Relaxed structures: I4/mmm Na2HgO2(001) on C2/c Y2MoO6(110)

9 cells of Na2HgO2(001) on 2 of Y2MoO6(110), with [010] along [1-12]; the film is strained by +2.5% and −2.1% in the plane and +0.2% along its normal. The learned potential PET-MAD placed the film on the substrate, for up to three pairs of terminations. DFT then relaxed up to 6 Å on each side of the interface, with the rest of the substrate held and the rest of the film rigid, and the same atoms of each slab alone.

The interface (27 Hg, 24 Mo, 54 Na, 198 O and 48 Y atoms), relaxed in r2SCAN+rVV10:
351
Lattice="2.7822 9.4926 0 -10.6698 0 0 0 0 64" pbc="T T F"
O -6.067 0.042 7.522
O -0.732 0.042 7.522
O -5.58 8.563 8.795
O -0.245 8.563 8.795
Mo -7.014 0.222 8.904
Mo -1.679 0.222 8.904
O -7.517 1.96 9.039
O -2.182 1.96 9.039
O -4.858 2.306 9.643
O 0.477 2.306 9.643
Y -6.689 3.81 9.973
Y -1.354 3.81 9.973
O -7.589 5.721 10.234
O -2.254 5.721 10.234
O -3.214 9.162 10.33
O 2.121 9.162 10.33
Y -6.764 7.723 10.561
Y -1.43 7.723 10.561
O -8.583 0.474 11.191
O -3.248 0.474 11.191
Mo -9.449 2.05 11.194
Mo -4.114 2.05 11.194
O -8.092 3.228 11.574
O -2.757 3.228 11.574
O -5.285 3.982 11.589
O 0.05 3.982 11.589
O -5.196 7.279 12.015
O 0.139 7.279 12.015
Y -3.727 5.585 12.131
Y 1.608 5.585 12.131
O -5.329 1.558 12.444
O 0.006 1.558 12.444
O -7.875 7.543 12.508
O -2.541 7.543 12.508
Y -4.002 9.137 12.603
Y 1.333 9.137 12.603
Y -6.271 3.428 13.597
Y -0.936 3.428 13.597
O -7.791 1.56 13.697
O -2.456 1.56 13.697
O -7.716 5.009 13.771
O -2.381 5.009 13.771
O -5.04 5.25 14.079
O 0.295 5.25 14.079
Y -6.437 6.965 14.072
Y -1.102 6.965 14.072
O -5.04 8.705 14.564
O 0.295 8.705 14.564
O -7.62 9.393 14.661
O -2.285 9.393 14.661
Mo -9.002 1.016 14.933
Mo -3.667 1.016 14.933
O -9.817 2.619 15.016
O -4.483 2.619 15.016
Y -8.94 4.89 15.653
Y -3.605 4.89 15.653
O -7.15 3.265 15.928
O -1.815 3.265 15.928
O -7.838 6.862 15.871
O -2.503 6.862 15.871
Y -3.772 8.601 16.371
Y 1.563 8.601 16.371
O -8.361 0.779 16.587
O -3.026 0.779 16.587
O -5.259 6.725 16.553
O 0.076 6.725 16.553
O -5.693 1.174 17.144
O -0.358 1.174 17.144
O -5.108 4.162 17.363
O 0.227 4.162 17.363
Mo -6.335 2.814 17.468
Mo -1 2.814 17.468
Mo -6.658 6.612 17.695
Mo -1.323 6.612 17.695
O -7.885 5.264 17.8
O -2.55 5.264 17.8
O -7.3 8.252 18.019
O -1.965 8.252 18.019
O -7.734 2.701 18.61
O -2.399 2.701 18.61
O -4.632 8.647 18.576
O 0.703 8.647 18.576
Y -9.221 0.825 18.792
Y -3.886 0.825 18.792
O -5.843 6.161 19.235
O -0.508 6.161 19.235
O -5.155 2.564 19.292
O 0.18 2.564 19.292
Y -4.053 4.536 19.51
Y 1.282 4.536 19.51
O -8.51 6.807 20.147
O -3.175 6.807 20.147
Mo -3.991 8.409 20.23
Mo 1.344 8.409 20.23
O -5.373 0.032 20.502
O -0.039 0.032 20.502
O -7.953 0.72 20.599
O -2.618 0.72 20.599
Y -6.554 2.458 21.096
Y -1.219 2.458 21.096
O -7.936 4.183 21.076
O -2.601 4.183 21.076
O -5.269 4.416 21.404
O 0.066 4.416 21.404
O -5.218 7.864 21.468
O 0.117 7.864 21.468
Y -6.72 6.01 21.589
Y -1.385 6.01 21.589
Y -9.055 0.274 22.532
Y -3.72 0.274 22.532
O -5.171 1.868 22.717
O 0.163 1.868 22.717
O -7.775 7.912 22.653
O -2.44 7.912 22.653
O -7.839 2.1 23.045
O -2.504 2.1 23.045
Y -9.221 3.826 23.025
Y -3.886 3.826 23.025
O -7.822 5.563 23.522
O -2.487 5.563 23.522
O -5.067 6.251 23.619
O 0.268 6.251 23.619
Mo -3.667 7.367 23.89
Mo 1.668 7.367 23.89
O -4.483 8.97 23.974
O 0.852 8.97 23.974
Y -6.388 1.748 24.611
Y -1.053 1.748 24.611
O -5.286 3.72 24.829
O 0.049 3.72 24.829
O -9.932 0.123 24.885
O -4.597 0.123 24.885
Y -6.554 5.459 25.329
Y -1.219 5.459 25.329
O -8.041 3.583 25.51
O -2.706 3.583 25.51
O -8.361 7.129 25.544
O -3.026 7.129 25.544
O -5.693 7.525 26.102
O -0.358 7.525 26.102
O -7.89 1.02 26.32
O -2.555 1.02 26.32
Mo -6.335 9.164 26.425
Mo -1 9.164 26.425
Mo -9.44 3.47 26.653
Mo -4.105 3.47 26.653
O -5.333 2.122 26.758
O 0.002 2.122 26.758
O -4.747 5.11 26.976
O 0.588 5.11 26.976
O -7.414 5.505 27.534
O -2.079 5.505 27.534
O -7.734 9.051 27.568
O -2.399 9.051 27.568
Y -3.886 7.175 27.75
Y 1.448 7.175 27.75
O -8.625 3.019 28.193
O -3.29 3.019 28.193
O -5.155 8.915 28.249
O 0.18 8.915 28.249
Y -6.835 1.394 28.467
Y -1.5 1.394 28.467
O -5.958 3.665 29.104
O -0.623 3.665 29.104
Mo -6.773 5.267 29.188
Mo -1.438 5.267 29.188
O -5.374 6.383 29.46
O -0.039 6.383 29.46
O -7.953 7.071 29.556
O -2.618 7.071 29.556
Y -6.567 8.819 30.031
Y -1.231 8.818 30.03
O -5.417 1.036 30.058
O -0.08 1.039 30.06
O -8.075 1.277 30.35
O -2.741 1.273 30.346
O -7.984 4.717 30.435
O -2.653 4.719 30.43
Y -9.515 2.861 30.522
Y -4.179 2.861 30.512
Y -3.676 6.632 31.482
Y 1.665 6.627 31.487
O -5.14 8.239 31.61
O 0.201 8.232 31.602
O -5.12 4.725 31.675
O 0.207 4.726 31.681
Y -6.733 0.701 31.983
Y -1.395 0.701 31.98
O -7.822 8.488 32.104
O -2.487 8.49 32.105
O -5.194 2.315 32.538
O 0.147 2.314 32.553
O -2.383 3.041 32.559
O -7.725 3.052 32.58
Mo -6.346 4.224 32.911
Mo -1.018 4.222 32.916
O -1.904 5.794 32.938
O -7.232 5.791 32.952
Y -6.255 8.057 33.529
Y -0.907 8.05 33.521
O -4.472 6.607 33.743
O 0.895 6.608 33.753
O -8.222 0.556 33.888
O -2.876 0.55 33.871
Y -9.127 2.467 34.18
Y -3.792 2.453 34.154
O -5.639 3.981 34.483
O -0.298 3.99 34.483
O -2.974 4.321 35.097
Mo -3.446 6.066 35.149
O -8.341 4.34 35.189
Mo -8.797 6.086 35.201
O -2.099 7.216 35.305
O -7.422 7.205 35.351
O -4.418 6.299 36.523
O 0.837 6.383 36.52
Na 0.147 4.905 38.41
Na -6.261 6.894 38.362
Na 1.071 7.923 38.436
Na -8.2 0.578 38.535
Na -0.797 1.663 38.54
Na -7.255 3.782 38.475
Na -2.176 8.996 38.499
Na -4.018 2.747 38.583
Na -3.138 5.903 38.571
O -2.885 0.615 38.827
O -6.11 1.655 38.808
O -9.354 2.707 38.779
O -7.527 9.049 38.835
O -1.918 3.774 38.867
O -5.176 4.781 38.946
O -8.363 5.854 38.901
O -1.038 6.945 38.94
O -4.273 8.025 38.941
Hg -2.881 0.598 40.813
Hg -6.118 1.654 40.796
Hg -9.364 2.716 40.769
Hg -1.923 3.774 40.846
Hg -7.522 9.03 40.815
Hg -5.198 4.806 40.912
Hg -8.393 5.865 40.869
Hg -1.026 6.937 40.906
Hg -4.28 8.004 40.908
O -2.875 0.596 42.797
O -6.125 1.654 42.781
O -9.373 2.713 42.756
O -1.948 3.767 42.826
O -8.444 5.875 42.849
O -7.515 9.032 42.8
O -5.202 4.822 42.886
O -1.019 6.928 42.881
O -4.27 7.981 42.882
Na -8.215 0.604 43.19
Na -0.786 1.653 43.182
Na -4.035 2.707 43.199
Na -7.29 3.76 43.198
Na 0.142 4.82 43.2
Na -3.109 5.874 43.224
Na -6.359 6.93 43.219
Na 1.071 7.982 43.203
Na -2.179 9.04 43.209
Na -2.877 0.601 45.141
Na -6.124 1.655 45.141
Na -9.371 2.71 45.141
Na -1.949 3.765 45.141
Na -5.197 4.819 45.141
Na -8.444 5.874 45.141
Na -1.022 6.929 45.141
Na -4.269 7.984 45.141
Na -7.517 9.038 45.141
O -8.212 0.6 45.514
O -0.789 1.655 45.514
O -4.037 2.71 45.514
O -7.284 3.765 45.514
O 0.138 4.819 45.514
O -3.109 5.874 45.514
O -6.357 6.929 45.514
O 1.065 7.984 45.514
O -2.182 9.038 45.514
Hg -8.211 0.599 47.511
Hg -0.789 1.654 47.511
Hg -4.036 2.708 47.511
Hg -7.284 3.763 47.511
Hg 0.139 4.818 47.511
Hg -3.109 5.872 47.511
Hg -6.356 6.927 47.511
Hg 1.066 7.982 47.511
Hg -2.181 9.037 47.511
O -8.211 0.6 49.507
O -0.789 1.655 49.507
O -4.037 2.71 49.507
O -7.284 3.765 49.507
O 0.138 4.819 49.507
O -3.109 5.874 49.507
O -6.357 6.929 49.507
O 1.066 7.984 49.507
O -2.182 9.038 49.507
Na -2.877 0.6 49.88
Na -6.124 1.655 49.88
Na -9.371 2.71 49.88
Na -1.949 3.765 49.88
Na -5.197 4.819 49.88
Na -8.444 5.874 49.88
Na -1.022 6.929 49.88
Na -4.269 7.984 49.88
Na -7.517 9.038 49.88
Na -8.211 0.601 51.809
Na -0.789 1.655 51.809
Na -4.037 2.71 51.809
Na -7.284 3.765 51.809
Na 0.138 4.819 51.809
Na -3.109 5.874 51.809
Na -6.357 6.929 51.809
Na 1.066 7.984 51.809
Na -2.182 9.038 51.809
O -2.878 0.601 52.167
O -6.125 1.655 52.167
O -9.373 2.71 52.167
O -1.95 3.765 52.167
O -5.198 4.82 52.167
O -8.445 5.874 52.167
O -1.023 6.929 52.167
O -4.271 7.984 52.167
O -7.518 9.039 52.167
Hg -2.872 0.599 54.15
Hg -6.12 1.654 54.15
Hg -9.367 2.709 54.15
Hg -1.945 3.764 54.15
Hg -5.192 4.818 54.15
Hg -8.44 5.873 54.15
Hg -1.017 6.928 54.15
Hg -4.265 7.982 54.15
Hg -7.512 9.037 54.15
O -2.866 0.6 56.141
O -6.113 1.654 56.141
O -9.36 2.709 56.141
O -1.938 3.764 56.141
O -5.186 4.819 56.141
O -8.433 5.873 56.141
O -1.011 6.928 56.141
O -4.258 7.983 56.141
O -7.506 9.038 56.141
Na -8.204 0.601 56.457
Na -0.782 1.655 56.457
Na -4.029 2.71 56.457
Na -7.277 3.765 56.457
Na 0.146 4.82 56.457
Na -3.102 5.874 56.457
Na -6.349 6.929 56.457
Na 1.073 7.984 56.457
Na -2.175 9.039 56.457

The strained slab of I4/mmm Na2HgO2(001) alone (27 Hg, 54 Na and 54 O atoms), relaxed in r2SCAN+rVV10:
135
Lattice="2.7822 9.4926 0 -10.6698 0 0 0 0 32" pbc="T T F"
Na -8.21 0.597 7.042
Na -0.787 1.652 7.042
Na -4.035 2.707 7.042
Na -7.282 3.762 7.042
Na 0.14 4.816 7.042
Na -3.108 5.871 7.042
Na -6.355 6.926 7.042
Na 1.067 7.981 7.042
Na -2.18 9.035 7.042
O -2.873 0.597 7.367
O -6.121 1.651 7.367
O -9.368 2.706 7.367
O -1.946 3.761 7.367
O -5.194 4.815 7.367
O -8.441 5.87 7.367
O -1.019 6.925 7.367
O -4.266 7.98 7.367
O -7.514 9.035 7.367
Hg -2.879 0.598 9.349
Hg -6.127 1.652 9.349
Hg -9.374 2.707 9.349
Hg -1.952 3.762 9.349
Hg -5.199 4.816 9.349
Hg -8.447 5.871 9.349
Hg -1.024 6.926 9.349
Hg -4.272 7.981 9.349
Hg -7.52 9.035 9.349
O -2.886 0.598 11.326
O -6.133 1.653 11.326
O -9.381 2.707 11.326
O -1.958 3.762 11.326
O -5.205 4.817 11.326
O -8.453 5.871 11.326
O -1.031 6.926 11.326
O -4.278 7.981 11.326
O -7.526 9.035 11.326
Na -8.221 0.598 11.703
Na -0.798 1.652 11.703
Na -4.045 2.707 11.703
Na -7.292 3.761 11.702
Na 0.13 4.816 11.703
Na -3.118 5.871 11.703
Na -6.366 6.925 11.703
Na 1.057 7.98 11.703
Na -2.191 9.036 11.703
Na -2.885 0.6 13.631
Na -6.133 1.655 13.631
Na -9.38 2.709 13.631
Na -1.958 3.764 13.631
Na -5.205 4.819 13.631
Na -8.453 5.874 13.631
Na -1.03 6.928 13.631
Na -4.278 7.983 13.631
Na -7.525 9.038 13.631
O -8.22 0.6 14.004
O -0.798 1.655 14.004
O -4.045 2.709 14.004
O -7.293 3.764 14.004
O 0.129 4.819 14.004
O -3.118 5.874 14.004
O -6.365 6.928 14.004
O 1.057 7.983 14.004
O -2.191 9.038 14.004
Hg -8.22 0.598 16.001
Hg -0.797 1.653 16.001
Hg -4.045 2.708 16.001
Hg -7.292 3.762 16.001
Hg 0.13 4.817 16.001
Hg -3.118 5.872 16.001
Hg -6.365 6.927 16.001
Hg 1.057 7.981 16.001
Hg -2.19 9.036 16.001
O -8.22 0.6 17.997
O -0.798 1.655 17.997
O -4.045 2.709 17.997
O -7.293 3.764 17.997
O 0.13 4.819 17.997
O -3.118 5.874 17.997
O -6.365 6.928 17.997
O 1.057 7.983 17.997
O -2.19 9.038 17.997
Na -2.885 0.6 18.371
Na -6.133 1.655 18.371
Na -9.38 2.709 18.371
Na -1.958 3.764 18.371
Na -5.205 4.819 18.371
Na -8.453 5.874 18.371
Na -1.03 6.928 18.371
Na -4.278 7.983 18.371
Na -7.525 9.038 18.371
Na -8.22 0.6 20.299
Na -0.798 1.655 20.299
Na -4.045 2.709 20.299
Na -7.293 3.764 20.299
Na 0.13 4.819 20.299
Na -3.118 5.874 20.299
Na -6.365 6.928 20.299
Na 1.057 7.983 20.299
Na -2.19 9.038 20.299
O -2.886 0.6 20.657
O -6.134 1.655 20.657
O -9.381 2.71 20.657
O -1.959 3.764 20.657
O -5.207 4.819 20.657
O -8.454 5.874 20.657
O -1.032 6.928 20.657
O -4.279 7.983 20.657
O -7.527 9.038 20.657
Hg -2.881 0.599 22.64
Hg -6.128 1.654 22.64
Hg -9.376 2.708 22.64
Hg -1.953 3.763 22.64
Hg -5.201 4.818 22.64
Hg -8.448 5.873 22.64
Hg -1.026 6.927 22.64
Hg -4.273 7.982 22.64
Hg -7.521 9.037 22.64
O -2.874 0.599 24.631
O -6.122 1.654 24.631
O -9.369 2.709 24.631
O -1.947 3.763 24.631
O -5.194 4.818 24.631
O -8.442 5.873 24.631
O -1.019 6.928 24.631
O -4.267 7.982 24.631
O -7.514 9.037 24.631
Na -8.213 0.6 24.947
Na -0.79 1.655 24.947
Na -4.038 2.71 24.947
Na -7.285 3.764 24.947
Na 0.137 4.819 24.947
Na -3.111 5.874 24.947
Na -6.358 6.929 24.947
Na 1.064 7.983 24.947
Na -2.183 9.038 24.947

The interface (27 Hg, 24 Mo, 54 Na, 198 O and 48 Y atoms), relaxed in r2SCAN+rVV10:
351
Lattice="2.7822 9.4926 0 -10.6698 0 0 0 0 64" pbc="T T F"
O -4.233 6.336 7.089
O 1.102 6.336 7.089
O -7.689 4.638 8.221
O -2.354 4.638 8.221
Mo -8.709 6.09 8.519
Mo -3.374 6.09 8.519
O -7.83 7.618 8.829
O -2.495 7.618 8.829
O -4.77 2.145 9.672
O 0.565 2.145 9.672
O -4.786 5.852 9.756
O 0.549 5.852 9.756
Y -6.284 4.056 9.899
Y -0.949 4.056 9.899
Y -6.441 7.567 10.642
Y -1.106 7.567 10.642
O -7.418 5.647 10.672
O -2.083 5.647 10.672
O -8.43 0.332 11.073
O -3.095 0.332 11.073
Mo -9.295 1.951 11.204
Mo -3.96 1.951 11.204
O -7.794 2.977 11.331
O -2.459 2.977 11.331
O -4.996 3.776 11.734
O 0.339 3.776 11.734
Y -3.711 5.587 12.155
Y 1.623 5.587 12.155
O -5.056 7.307 12.263
O 0.279 7.307 12.263
O -7.74 7.685 12.425
O -2.405 7.685 12.425
O -5.171 1.38 12.467
O 0.164 1.38 12.467
Y -3.948 9.163 12.771
Y 1.387 9.163 12.771
Y -6.224 3.4 13.586
Y -0.889 3.4 13.586
O -7.796 1.577 13.732
O -2.461 1.577 13.732
O -7.7 4.988 13.791
O -2.365 4.988 13.791
O -5.051 5.224 14.148
O 0.284 5.224 14.148
Y -6.427 6.944 14.115
Y -1.092 6.944 14.115
O -5.04 8.705 14.621
O 0.295 8.705 14.621
O -7.62 9.393 14.718
O -2.285 9.393 14.718
Mo -9.002 1.016 14.989
Mo -3.667 1.016 14.989
O -9.817 2.619 15.073
O -4.483 2.619 15.073
Y -8.94 4.89 15.71
Y -3.605 4.89 15.71
O -7.838 6.862 15.928
O -2.503 6.862 15.928
O -7.15 3.265 15.985
O -1.815 3.265 15.985
Y -3.772 8.601 16.428
Y 1.563 8.601 16.428
O -8.361 0.779 16.643
O -3.026 0.779 16.643
O -5.259 6.725 16.61
O 0.076 6.725 16.61
O -5.693 1.174 17.201
O -0.358 1.174 17.201
O -5.108 4.162 17.419
O 0.227 4.162 17.419
Mo -6.335 2.814 17.524
Mo -1 2.814 17.524
Mo -6.658 6.612 17.752
Mo -1.323 6.612 17.752
O -7.885 5.264 17.857
O -2.55 5.264 17.857
O -7.3 8.252 18.075
O -1.965 8.252 18.075
O -4.632 8.647 18.633
O 0.703 8.647 18.633
O -7.734 2.701 18.667
O -2.399 2.701 18.667
Y -9.221 0.825 18.849
Y -3.886 0.825 18.849
O -5.155 2.564 19.348
O 0.18 2.564 19.348
O -5.843 6.161 19.292
O -0.508 6.161 19.292
Y -4.053 4.536 19.566
Y 1.282 4.536 19.566
O -8.51 6.807 20.203
O -3.175 6.807 20.203
Mo -3.991 8.409 20.287
Mo 1.344 8.409 20.287
O -5.373 0.032 20.559
O -0.039 0.032 20.559
O -7.953 0.72 20.655
O -2.618 0.72 20.655
O -7.936 4.183 21.132
O -2.601 4.183 21.132
Y -6.554 2.458 21.153
Y -1.219 2.458 21.153
O -5.269 4.416 21.46
O 0.066 4.416 21.46
O -5.218 7.864 21.525
O 0.117 7.864 21.525
Y -6.72 6.01 21.646
Y -1.385 6.01 21.646
Y -9.055 0.274 22.588
Y -3.72 0.274 22.588
O -7.775 7.912 22.709
O -2.44 7.912 22.709
O -5.171 1.868 22.774
O 0.163 1.868 22.774
O -7.839 2.1 23.102
O -2.504 2.1 23.102
Y -9.221 3.826 23.081
Y -3.886 3.826 23.081
O -7.822 5.563 23.579
O -2.487 5.563 23.579
O -5.067 6.251 23.675
O 0.268 6.251 23.675
Mo -3.667 7.367 23.947
Mo 1.668 7.367 23.947
O -4.483 8.97 24.031
O 0.852 8.97 24.031
Y -6.388 1.748 24.668
Y -1.053 1.748 24.668
O -9.932 0.123 24.942
O -4.597 0.123 24.942
O -5.286 3.72 24.886
O 0.049 3.72 24.886
Y -6.554 5.459 25.385
Y -1.219 5.459 25.385
O -8.041 3.583 25.567
O -2.706 3.583 25.567
O -8.361 7.129 25.601
O -3.026 7.129 25.601
O -5.693 7.525 26.159
O -0.358 7.525 26.159
O -7.89 1.02 26.377
O -2.555 1.02 26.377
Mo -6.335 9.164 26.482
Mo -1 9.164 26.482
Mo -9.44 3.47 26.71
Mo -4.105 3.47 26.71
O -5.333 2.122 26.815
O 0.002 2.122 26.815
O -4.747 5.11 27.033
O 0.588 5.11 27.033
O -7.414 5.505 27.59
O -2.079 5.505 27.59
O -7.734 9.051 27.625
O -2.399 9.051 27.625
Y -3.886 7.175 27.806
Y 1.448 7.175 27.806
O -8.625 3.019 28.25
O -3.29 3.019 28.25
O -5.155 8.915 28.306
O 0.18 8.915 28.306
Y -6.835 1.394 28.524
Y -1.5 1.394 28.524
O -5.958 3.665 29.161
O -0.623 3.665 29.161
Mo -6.773 5.267 29.245
Mo -1.438 5.267 29.245
O -5.374 6.383 29.516
O -0.039 6.383 29.516
O -7.953 7.071 29.613
O -2.618 7.071 29.613
O -5.397 1.05 30.095
O -0.061 1.043 30.092
Y -6.562 8.823 30.097
Y -1.231 8.826 30.092
O -8.087 1.299 30.45
O -2.752 1.297 30.446
O -7.981 4.702 30.52
O -2.64 4.701 30.526
Y -9.555 2.899 30.6
Y -4.219 2.898 30.612
Y -3.703 6.603 31.444
Y 1.637 6.599 31.448
O -5.24 4.893 31.785
O 0.089 4.901 31.787
O -5.238 8.106 31.82
O 0.095 8.099 31.806
Y -1.38 0.687 32.049
O -7.921 8.456 31.967
O -2.59 8.463 31.962
Y -6.715 0.696 32.058
O -5.427 2.502 32.494
O -0.108 2.51 32.473
O -7.955 3.294 32.931
O -2.635 3.279 32.924
Mo -6.45 4.315 33.036
Mo -1.139 4.316 33.017
O -7.303 5.941 33.181
O -2.002 5.939 33.163
O -8.297 0.626 33.636
O -2.959 0.604 33.631
Y -6.54 8.195 33.567
Y -1.208 8.178 33.552
Y -9.503 2.247 34.294
Y -4.152 2.218 34.32
O -0.32 0.443 34.389
O -5.678 0.461 34.418
O -5.636 4.109 34.573
O -0.338 4.113 34.56
O 0.175 8.113 35.384
O -5.206 8.203 35.456
Mo -1.754 0.18 35.591
Mo -7.127 0.265 35.623
O -2.782 1.588 36.045
O -8.148 1.7 36.028
O -6.175 0.07 37.028
O 1.983 9.427 36.985
Na -2.366 0.603 38.937
Na -5.648 1.556 38.919
Na -8.865 2.65 38.894
Na -1.482 3.741 38.947
Na -0.528 6.926 38.945
Na -3.775 8.015 38.901
Na -7.12 9.043 38.88
Na -4.724 4.808 38.966
Na -7.961 5.86 38.968
O -3.58 2.703 39.331
O -6.805 3.737 39.319
O 0.622 4.792 39.292
O -2.622 5.859 39.311
O -5.87 6.908 39.315
O -7.788 0.573 39.388
O -0.318 1.687 39.376
O 1.548 7.923 39.416
O -1.647 9.006 39.402
Hg -0.313 1.663 41.344
Hg -3.575 2.698 41.306
Hg -6.809 3.738 41.296
Hg 0.618 4.796 41.272
Hg -2.63 5.865 41.29
Hg -5.877 6.92 41.291
Hg -7.769 0.581 41.353
Hg 1.544 7.95 41.378
Hg -1.672 9.014 41.365
O -7.738 0.588 43.33
O -0.313 1.64 43.322
O -3.563 2.696 43.288
O -6.81 3.749 43.279
O 0.612 4.806 43.257
O -2.637 5.864 43.273
O -5.886 6.921 43.275
O -1.709 9.026 43.341
O 1.537 7.974 43.352
Na -2.401 0.591 43.684
Na -5.65 1.641 43.674
Na -8.896 2.699 43.669
Na -1.477 3.754 43.66
Na -4.724 4.808 43.656
Na -7.968 5.857 43.663
Na -0.551 6.91 43.675
Na -3.798 7.97 43.671
Na -7.044 9.025 43.682
Na -7.738 0.588 45.609
Na -0.316 1.643 45.609
Na -3.563 2.697 45.609
Na -6.811 3.752 45.609
Na 0.611 4.807 45.609
Na -2.636 5.862 45.609
Na -5.883 6.916 45.609
Na 1.539 7.971 45.609
Na -1.709 9.026 45.609
O -2.404 0.588 45.983
O -5.651 1.643 45.983
O -8.899 2.697 45.983
O -1.476 3.752 45.983
O -4.724 4.807 45.983
O -7.971 5.862 45.983
O -0.549 6.916 45.983
O -3.796 7.971 45.983
O -7.044 9.026 45.983
Hg -2.403 0.586 47.979
Hg -5.651 1.641 47.979
Hg -8.898 2.696 47.979
Hg -1.476 3.751 47.979
Hg -4.723 4.805 47.979
Hg -7.971 5.86 47.979
Hg -0.548 6.915 47.979
Hg -3.796 7.97 47.979
Hg -7.043 9.024 47.979
O -2.403 0.588 49.975
O -5.651 1.643 49.975
O -8.898 2.697 49.975
O -1.476 3.752 49.975
O -4.723 4.807 49.975
O -7.971 5.862 49.975
O -0.548 6.916 49.975
O -3.796 7.971 49.975
O -7.043 9.026 49.975
Na -7.738 0.588 50.349
Na -0.316 1.643 50.349
Na -3.563 2.697 50.349
Na -6.811 3.752 50.349
Na 0.612 4.807 50.349
Na -2.636 5.862 50.349
Na -5.883 6.916 50.349
Na 1.539 7.971 50.349
Na -1.709 9.026 50.349
Na -2.403 0.588 52.277
Na -5.651 1.643 52.277
Na -8.898 2.697 52.277
Na -1.476 3.752 52.277
Na -4.723 4.807 52.277
Na -7.971 5.862 52.277
Na -0.549 6.916 52.277
Na -3.796 7.971 52.277
Na -7.043 9.026 52.277
O -7.74 0.588 52.635
O -0.317 1.643 52.635
O -3.565 2.698 52.635
O -6.812 3.752 52.635
O 0.61 4.807 52.635
O -2.637 5.862 52.635
O -5.885 6.917 52.635
O 1.538 7.971 52.635
O -1.71 9.026 52.635
Hg -7.734 0.587 54.618
Hg -0.311 1.642 54.618
Hg -3.559 2.696 54.618
Hg -6.806 3.751 54.618
Hg 0.616 4.806 54.618
Hg -2.631 5.861 54.618
Hg -5.879 6.915 54.618
Hg 1.543 7.97 54.618
Hg -1.704 9.025 54.618
O -7.727 0.587 56.61
O -0.305 1.642 56.61
O -3.552 2.697 56.61
O -6.8 3.751 56.61
O 0.623 4.806 56.61
O -2.625 5.861 56.61
O -5.873 6.916 56.61
O 1.55 7.97 56.61
O -1.698 9.025 56.61
Na -2.396 0.588 56.925
Na -5.644 1.643 56.925
Na -8.891 2.698 56.925
Na -1.469 3.752 56.925
Na -4.716 4.807 56.925
Na -7.964 5.862 56.925
Na -0.541 6.917 56.925
Na -3.789 7.971 56.925
Na -7.036 9.026 56.925
